Relaxed structures: GaPSe4

In GaPSe4, one Ga atom in 4 was replaced by Si or Sn. All runs used one cell of 24 atoms, in which the atoms and the lattice relaxed.

GaPSe4 (P-42c), relaxed in HSE06+D3(BJ):
{"group": "P-42c", "cell": {"a": 6.043, "c": 8.589}, "sites": [["Ga", "2a", 0, 0, 0.25], ["P", "2d", 0, 0.5, 0.25], ["Se", "8n", 0.2068, 0.2725, 0.3915]]}

Si substituting for Ga in GaPSe4 (P-42c), 1 in 4, relaxed in r2SCAN+D3(BJ):
{"group": "F222", "cell": {"a": 12.015, "b": 12.163, "c": 17.763}, "sites": [["Ga", "4b", 0, 0, 0.5], ["Ga", "8g", 0, 0, 0.2517], ["P", "8e", 0.2499, 0, 0], ["P", "8j", 0.001, 0.25, 0.75], ["Se", "16k", 0.1059, 0.1358, 0.1829], ["Se", "16k", 0.1062, 0.1362, 0.6806], ["Se", "16k", 0.1243, 0.1043, 0.9329], ["Se", "16k", 0.1363, 0.1058, 0.4309], ["Si", "4a", 0, 0, 0]]}

Si substituting for Ga in GaPSe4 (P-42c), 1 in 4, relaxed in rVV10:
{"group": "F222", "cell": {"a": 12.201, "b": 12.383, "c": 17.677}, "sites": [["Ga", "4b", 0, 0, 0.5], ["Ga", "8g", 0, 0, 0.251], ["P", "8e", 0.2498, 0, 0], ["P", "8j", 0.0028, 0.25, 0.75], ["Se", "16k", 0.1054, 0.1368, 0.1799], ["Se", "16k", 0.1078, 0.1348, 0.6787], ["Se", "16k", 0.1236, 0.1039, 0.9307], ["Se", "16k", 0.1364, 0.1055, 0.428], ["Si", "4a", 0, 0, 0]]}

Sn substituting for Ga in GaPSe4 (P-42c), 1 in 4, spin-polarized, relaxed in r2SCAN+D3(BJ):
{"group": "F222", "cell": {"a": 12.204, "b": 12.731, "c": 17.354}, "sites": [["Ga", "4a", 0, 0, 0], ["Ga", "8g", 0, 0, 0.25], ["P", "8f", 0, 0.2409, 0], ["P", "8i", 0.25, 0.003, 0.25], ["Se", "16k", 0.1013, 0.1309, 0.0709], ["Se", "16k", 0.1064, 0.1579, 0.5727], ["Se", "16k", 0.1342, 0.0996, 0.3211], ["Se", "16k", 0.1372, 0.0957, 0.8209], ["Sn", "4b", 0, 0, 0.5]]}

Sn substituting for Ga in GaPSe4 (P-42c), 1 in 4, spin-polarized, relaxed in rVV10:
{"group": "F222", "cell": {"a": 12.381, "b": 12.951, "c": 17.31}, "sites": [["Ga", "4a", 0, 0, 0], ["Ga", "8g", 0, 0, 0.2499], ["P", "8f", 0, 0.2409, 0], ["P", "8i", 0.25, 0.0063, 0.25], ["Se", "16k", 0.1011, 0.1306, 0.0735], ["Se", "16k", 0.1074, 0.1586, 0.575], ["Se", "16k", 0.1322, 0.1023, 0.3229], ["Se", "16k", 0.1384, 0.0933, 0.8241], ["Sn", "4b", 0, 0, 0.5]]}

Sn substituting for Ga in GaPSe4 (P-42c), 1 in 4, spin-polarized, relaxed in HSE06+D3(BJ):
{"group": "F222", "cell": {"a": 12.078, "b": 12.584, "c": 16.744}, "sites": [["Ga", "4a", 0, 0, 0], ["Ga", "8g", 0, 0, 0.2498], ["P", "8f", 0, 0.2416, 0], ["P", "8i", 0.25, 0.0037, 0.25], ["Se", "16k", 0.1034, 0.1317, 0.0723], ["Se", "16k", 0.109, 0.1574, 0.5742], ["Se", "16k", 0.1341, 0.1023, 0.3226], ["Se", "16k", 0.1379, 0.0976, 0.8224], ["Sn", "4b", 0, 0, 0.5]]}
